Relaxed crystal structures

AlBO3 (R-3c), relaxed in r2SCAN:
{"group": "R-3c", "cell": {"a": 4.465, "c": 13.752}, "sites": [["Al", "6b", 0, 0, 0], ["B", "6a", 0, 0, 0.25], ["O", "18e", 0.3085, 0, 0.25]]}

LiBO2 (I-42d), relaxed in r2SCAN:
{"group": "I-42d", "cell": {"a": 4.177, "c": 6.536}, "sites": [["B", "4a", 0, 0, 0], ["Li", "4b", 0, 0, 0.5], ["O", "8d", 0.1588, 0.25, 0.125]]}

MoBO4 (I41/amd), relaxed in r2SCAN:
{"group": "I4_1/amd", "origin": 2, "cell": {"a": 6.285, "c": 5.362}, "sites": [["Mo", "4a", 0, 0.75, 0.125], ["B", "4b", 0, 0.25, 0.375], ["O", "16h", 0, 0.0771, 0.1929]]}

VBO4 (I41/amd), relaxed in r2SCAN:
{"group": "I4_1/amd", "origin": 2, "cell": {"a": 5.968, "c": 5.335}, "sites": [["V", "4a", 0, 0.75, 0.125], ["B", "4b", 0, 0.25, 0.375], ["O", "16h", 0, 0.0694, 0.1922]]}

BeB2O4 (I-4), relaxed in r2SCAN:
{"group": "I-4", "cell": {"a": 3.757, "c": 6.855}, "sites": [["Be", "2a", 0, 0, 0], ["B", "2b", 0, 0, 0.5], ["B", "2c", 0, 0.5, 0.25], ["O", "8g", 0.2387, 0.2998, 0.1205]]}

BeB2O4 (P-42m), relaxed in r2SCAN:
{"group": "P-42m", "cell": {"a": 3.51, "c": 3.837}, "sites": [["Be", "1a", 0, 0, 0], ["B", "2f", 0.5, 0, 0.5], ["O", "4n", 0.2465, 0.2465, 0.2829]]}

Be3B2O6 (P31m), relaxed in r2SCAN:
{"group": "P31m", "cell": {"a": 4.636, "c": 4.252}, "sites": [["B", "2b", "1/3", "2/3", 0], ["Be", "3c", 0.3284, 0, 0.5006], ["O", "2b", "1/3", "2/3", 0.3467], ["O", "1a", 0, 0, 0.4442], ["O", "3c", 0.4328, 0, 0.8727]]}

Be3B2O6 (Cm), relaxed in r2SCAN:
{"group": "Cm", "cell": {"a": 4.567, "b": 7.967, "c": 4.509, "beta": 109.05}, "sites": [["B", "4b", 0, 0.3346, 0], ["Be", "2a", 0.4702, 0, 0.4903], ["Be", "4b", -0.0031, 0.1622, 0.4949], ["O", "4b", 0.1089, 0.3347, 0.3498], ["O", "2a", 0.1161, 0, 0.3954], ["O", "2a", 0.5633, 0, 0.8819], ["O", "4b", 0.1603, 0.2033, 0.8772]]}

Be3B2O6 (R3), relaxed in r2SCAN:
{"group": "R3", "cell": {"a": 4.619, "c": 12.642}, "sites": [["B", "3a", 0, 0, 0.3333], ["B", "3a", 0, 0, 0.6696], ["Be", "9b", 0.311, -0.009, 0.164], ["O", "3a", 0, 0, 0.4499], ["O", "3a", 0, 0, 0.79], ["O", "3a", 0, 0, 0.1254], ["O", "9b", 0.4193, 0.0027, 0.9598]]}

BeB2O4 (Pm), relaxed in r2SCAN:
{"group": "Pm", "cell": {"a": 4.688, "b": 2.509, "c": 4.198, "beta": 89.8}, "sites": [["B", "1a", 0, 0, 0], ["B", "1a", 0.6756, 0, 0.5529], ["Be", "1b", 0.1903, 0.5, 0.5111], ["O", "1b", 0.1548, 0.5, 0.8976], ["O", "1a", 0.7278, 0, 0.8735], ["O", "1a", 0.0016, 0, 0.3675], ["O", "1b", 0.5325, 0.5, 0.4413]]}

BAsO4 (I-4), relaxed in r2SCAN:
{"group": "I-4", "cell": {"a": 4.486, "c": 6.813}, "sites": [["As", "2a", 0, 0, 0], ["B", "2c", 0, 0.5, 0.25], ["O", "8g", 0.1579, 0.2754, 0.1325]]}

AlBO3 (R-3c), relaxed in PBEsol:
{"group": "R-3c", "cell": {"a": 4.475, "c": 13.737}, "sites": [["Al", "6b", 0, 0, 0], ["B", "6a", 0, 0, 0.25], ["O", "18e", 0.3088, 0, 0.25]]}
